Relaxed surfaces of BaKNaCu4O8 (Amm2)

Miller indices refer to the conventional cell with roughly a = 5.7 Å, b = 7.5 Å, c = 10.8 Å. A slab's termination, or an adsorbate's site, needn't be the most stable one. Unless it was free, the lattice is the bulk crystal's, which may come from another functional.

A (111) slab (3 Ba, 12 Cu, 3 K, 3 Na and 24 O atoms), relaxed in r2SCAN+U with the first 17 atoms held:
45
Lattice="6.4777 0 0 2.5465 8.2319 0 0 0 27.8879" pbc="T T F"
O 4.683 6.586 11.765
O 6.632 2.74 12.011
Cu 7.75 4.138 12.39
K 8.665 8.06 12.574
O 2.452 5.459 12.802
O 4.347 1.711 13.032
Cu 5.483 3.085 13.394
O 6.632 4.45 13.803
Na 5.573 6.584 13.983
O 2.137 0.567 14.084
Cu 3.266 1.952 14.475
O 4.347 3.381 14.784
O 2.452 7.71 15.162
Ba 2.391 5.064 15.432
Cu 1.037 0.858 15.518
O 2.137 2.277 15.876
O 6.632 6.662 16.123
O 2.729 7.143 7.996
Cu 0.953 0.489 8.33
K 2.786 4.472 8.278
O 1.798 1.959 8.6
O 7.052 5.782 9.104
Cu 8.013 7.311 9.365
Na 6.516 3.249 9.743
O 6.413 0.604 9.786
O 4.751 4.748 10.083
Cu 5.839 6.158 10.405
O 6.862 7.612 10.718
O 2.414 3.813 11.015
Ba 2.493 1.193 11.172
Cu 3.6 5.139 11.43
Cu 7.752 8.072 16.49
K 6.044 3.648 16.809
O 6.432 1.091 16.986
O 4.425 5.649 17.135
Cu 5.495 7.049 17.51
O 4.072 0.211 17.89
Na 2.425 1.899 18.064
O 2.446 4.296 18.144
Cu 3.345 5.828 18.569
O 4.298 7.366 18.868
Ba 6.12 0.461 19.562
O 7.239 2.73 19.598
Cu 1.444 4.33 19.652
O 2.105 6.015 19.905

A (010) slab (6 Ba, 24 Cu, 6 K, 6 Na and 48 O atoms), relaxed in r2SCAN+U with the first 36 atoms held:
90
Lattice="11.3645 0 0 5.6823 10.8126 0 0 0 26.5049" pbc="T T F"
Na 5.682 1.271 11.468
Na 11.365 1.271 11.468
K 5.682 4.976 11.468
K 11.365 4.976 11.468
Ba 5.682 8.271 11.468
Ba 11.365 8.271 11.468
Cu 2.841 0.026 13.193
Cu 8.523 0.026 13.193
O 1.603 1.373 13.237
O 4.079 1.373 13.237
O 7.285 1.373 13.237
O 9.762 1.373 13.237
Cu 2.841 2.719 13.227
Cu 8.523 2.719 13.227
O 7.313 9.48 13.188
O 9.734 9.48 13.188
O 12.995 9.48 13.188
O 15.416 9.48 13.188
O 4.051 4.073 13.317
O 7.313 4.073 13.317
O 9.734 4.073 13.317
O 12.995 4.073 13.317
Cu 8.523 5.432 13.312
Cu 14.206 5.432 13.312
O 4.079 6.779 13.268
O 7.285 6.779 13.268
O 9.762 6.779 13.268
O 12.967 6.779 13.268
Cu 8.523 8.125 13.278
Cu 14.206 8.125 13.278
Ba 5.682 2.865 15.037
Ba 11.365 2.865 15.037
Na 5.682 6.677 15.037
Na 11.365 6.677 15.037
K 5.682 10.383 15.037
K 11.365 10.383 15.037
K 5.682 0.064 8.243
Ba 11.365 2.688 8.252
Na 5.682 5.535 8.604
O 4.076 4.148 9.467
O 7.288 4.148 9.467
O 9.723 4.103 9.482
O 13.006 4.103 9.482
Cu 8.527 5.479 9.63
Cu 14.202 5.479 9.63
Cu 2.895 2.783 9.666
Cu 8.47 2.783 9.666
O 4.085 6.796 9.725
O 7.279 6.796 9.725
Cu 8.497 8.172 9.714
Cu 14.232 8.172 9.714
O 7.289 9.535 9.734
O 9.703 9.539 9.742
O 13.026 9.539 9.742
O 15.44 9.535 9.734
Cu 2.809 0.073 9.795
Cu 8.555 0.073 9.795
O 4.065 1.403 9.772
O 7.3 1.403 9.772
O 1.615 1.47 9.753
O 9.749 1.47 9.753
O 9.723 6.827 9.805
O 13.006 6.827 9.805
O 1.641 1.421 16.698
O 9.723 1.421 16.698
Cu 8.492 5.48 16.709
Cu 14.237 5.48 16.709
O 9.747 6.809 16.733
O 12.982 6.809 16.733
O 4.085 1.39 16.781
O 7.279 1.39 16.781
Cu 2.868 2.766 16.791
Cu 8.497 2.766 16.791
O 4.076 4.129 16.77
O 7.289 4.129 16.77
O 9.703 4.132 16.763
O 13.026 4.132 16.763
O 4.067 6.876 16.751
O 7.297 6.876 16.751
Cu 8.577 8.19 16.838
Cu 14.152 8.19 16.838
Cu 2.838 0.073 16.874
Cu 8.527 0.073 16.874
O 7.324 9.509 17.022
O 15.405 9.509 17.022
O 9.759 9.555 17.038
O 12.971 9.555 17.038
Na 5.682 0.128 17.902
K 11.365 5.471 18.263
Ba 5.682 8.094 18.254

A (010) slab (6 Ba, 24 Cu, 6 K, 6 Na and 48 O atoms), relaxed in r2SCAN+U with the first 36 atoms held:
90
Lattice="10.8126 0 0 0 11.3645 0 0 0 26.5049" pbc="T T F"
Ba 2.542 0 11.468
K 5.836 0 11.468
Na 9.542 0 11.468
Ba 2.542 5.682 11.468
K 5.836 5.682 11.468
Na 9.542 5.682 11.468
O 1.333 1.631 13.188
O 9.44 1.603 13.237
Cu 8.094 2.841 13.227
Cu 10.787 2.841 13.193
O 1.333 4.051 13.188
O 9.44 4.079 13.237
O 1.333 7.313 13.188
O 9.44 7.285 13.237
Cu 8.094 8.523 13.227
Cu 10.787 8.523 13.193
O 1.333 9.734 13.188
O 9.44 9.762 13.237
O 4.034 1.603 13.268
O 6.739 1.631 13.317
Cu 2.688 2.841 13.278
Cu 5.381 2.841 13.312
O 4.034 4.079 13.268
O 6.739 4.051 13.317
O 4.034 7.285 13.268
O 6.739 7.313 13.317
Cu 2.688 8.523 13.278
Cu 5.381 8.523 13.312
O 6.739 9.734 13.317
O 4.034 9.762 13.268
K 0.43 0 15.037
Na 4.136 0 15.037
Ba 7.948 0 15.037
K 0.43 5.682 15.037
Na 4.136 5.682 15.037
Ba 7.948 5.682 15.037
K 10.692 5.682 8.204
Ba 8.137 0 8.268
Na 5.306 5.682 8.601
O 6.721 1.642 9.5
O 6.676 4.076 9.46
O 6.676 7.289 9.46
O 6.721 9.722 9.5
Cu 5.344 2.842 9.634
Cu 5.344 8.522 9.634
Cu 2.652 2.862 9.711
Cu 8.04 2.898 9.671
O 1.274 4.066 9.694
O 4.023 4.094 9.699
O 1.274 7.299 9.694
O 4.023 7.27 9.699
Cu 2.652 8.503 9.711
Cu 8.04 8.467 9.671
O 3.999 1.65 9.835
O 9.364 1.626 9.762
O 1.299 1.653 9.776
Cu 10.751 2.839 9.795
O 9.409 4.078 9.763
O 9.409 7.287 9.763
Cu 10.751 8.526 9.795
O 1.299 9.711 9.776
O 3.999 9.715 9.835
O 9.364 9.738 9.762
O 4.003 1.604 16.742
Cu 5.345 2.843 16.709
O 6.706 4.029 16.729
O 9.406 4.033 16.67
O 3.958 4.056 16.743
O 3.958 7.308 16.743
O 6.706 7.336 16.729
O 9.406 7.332 16.67
Cu 5.345 8.521 16.709
O 4.003 9.76 16.742
O 6.681 1.617 16.81
O 9.43 1.588 16.806
Cu 2.634 2.784 16.834
Cu 8.058 2.82 16.793
Cu 8.058 8.544 16.793
Cu 2.634 8.58 16.834
O 6.681 9.748 16.81
O 9.43 9.776 16.806
Cu 10.75 2.84 16.871
Cu 10.75 8.525 16.871
O 1.27 1.606 17.044
O 1.315 4.04 17.005
O 1.315 7.324 17.005
O 1.27 9.758 17.044
Na 10.712 0 17.904
Ba 2.731 5.682 18.237
K 5.286 0 18.3
